Relaxed crystal structures

HfO2 (P42/mnm), relaxed in PBE0:
{"group": "P4_2/mnm", "cell": {"a": 4.838, "c": 3.225}, "sites": [["Hf", "2a", 0, 0, 0], ["O", "4f", 0.3055, 0.3055, 0]]}

HfTiO4 (I41/amd), relaxed in PBE0:
{"group": "I4_1/amd", "origin": 2, "cell": {"a": 6.757, "c": 6.363}, "sites": [["Hf", "4a", 0, 0.75, 0.125], ["Ti", "4b", 0, 0.25, 0.375], ["O", "16h", 0, 0.0566, 0.1828]]}

HfO2 (C2/m), relaxed in PBE0:
{"group": "C2/m", "cell": {"a": 13.148, "b": 3.968, "c": 6.99, "beta": 107.1}, "sites": [["Hf", "4i", 0.1933, 0, 0.2877], ["Hf", "4i", 0.1011, 0, 0.7109], ["O", "4i", 0.1303, 0, 0.0038], ["O", "4i", 0.2606, 0, 0.6467], ["O", "4i", 0.0591, 0, 0.3779], ["O", "4i", 0.3562, 0, 0.2922]]}

HfZrO4 (Cmmm), relaxed in PBE0:
{"group": "Cmmm", "cell": {"a": 6.848, "b": 6.861, "c": 3.236}, "sites": [["Hf", "2a", 0, 0, 0], ["Zr", "2c", 0.5, 0, 0.5], ["O", "4g", 0.3053, 0, 0], ["O", "4j", 0, 0.1936, 0.5]]}

HfSnO4 (Pmc21), relaxed in PBE0:
{"group": "Pmc2_1", "cell": {"a": 3.203, "b": 5.095, "c": 10.151}, "sites": [["Hf", "2b", 0.5, 0.7819, 0.14], ["Sn", "2a", 0, 0.714, 0.863], ["O", "2a", 0, 0.9384, 0.038], ["O", "2b", 0.5, 0.5555, 0.9621], ["O", "2a", 0, 0.5766, 0.226], ["O", "2b", 0.5, 0.9126, 0.774]]}

SnO2 (Pnma), no spin, relaxed in PBE0:
{"group": "Pnma", "cell": {"a": 10.072, "b": 3.182, "c": 4.947}, "sites": [["Sn", "4c", 0.1361, 0.75, 0.0434], ["O", "4c", 0.033, 0.25, 0.2058], ["O", "4c", 0.2278, 0.25, 0.8486]]}

ThHf2O6 (C2/m), relaxed in PBE0:
{"group": "C2/m", "cell": {"a": 10.595, "b": 3.937, "c": 7.231, "beta": 119.93}, "sites": [["Th", "2a", 0, 0, 0], ["Hf", "4i", 0.8229, 0, 0.3874], ["O", "4i", 0.9792, 0, 0.3068], ["O", "4i", 0.6441, 0, 0.0961], ["O", "4i", 0.2684, 0, 0.3956]]}

HfO2 (C2/m), relaxed in PBE0:
{"group": "C2/m", "cell": {"a": 24.739, "b": 3.229, "c": 4.908, "beta": 90.27}, "sites": [["Hf", "2a", 0, 0, 0], ["Hf", "4i", 0.5969, 0, 0.503], ["Hf", "4i", 0.1929, 0, 0.0076], ["O", "4i", 0.5379, 0, 0.1934], ["O", "4i", 0.0591, 0, 0.6954], ["O", "4i", 0.1346, 0, 0.31], ["O", "4i", 0.657, 0, 0.799], ["O", "4i", 0.732, 0, 0.1887]]}

HfO2 (C2/m), relaxed in r2SCAN:
{"group": "C2/m", "cell": {"a": 24.758, "b": 3.225, "c": 4.896, "beta": 90.34}, "sites": [["Hf", "2a", 0, 0, 0], ["Hf", "4i", 0.597, 0, 0.5036], ["Hf", "4i", 0.193, 0, 0.0089], ["O", "4i", 0.538, 0, 0.1945], ["O", "4i", 0.0591, 0, 0.6966], ["O", "4i", 0.1347, 0, 0.31], ["O", "4i", 0.6572, 0, 0.7994], ["O", "4i", 0.7323, 0, 0.1918]]}

HfTiO4 (I41md), relaxed in PBE0:
{"group": "I4_1md", "cell": {"a": 6.667, "c": 6.172}, "sites": [["Hf", "4a", 0, 0, 0], ["Ti", "4a", 0, 0, 0.4991], ["O", "8b", 0, 0.1915, 0.2657], ["O", "8b", 0, 0.1961, 0.7371]]}

ScHf2TaO8 (Immm), relaxed in PBE0:
{"group": "Immm", "cell": {"a": 6.761, "b": 6.801, "c": 6.374}, "sites": [["Ta", "2a", 0, 0, 0], ["Sc", "2c", 0.5, 0.5, 0], ["Hf", "4j", 0.5, 0, 0.2562], ["O", "4e", 0.2994, 0, 0], ["O", "4f", 0.1953, 0.5, 0], ["O", "8l", 0, 0.1916, 0.2337]]}
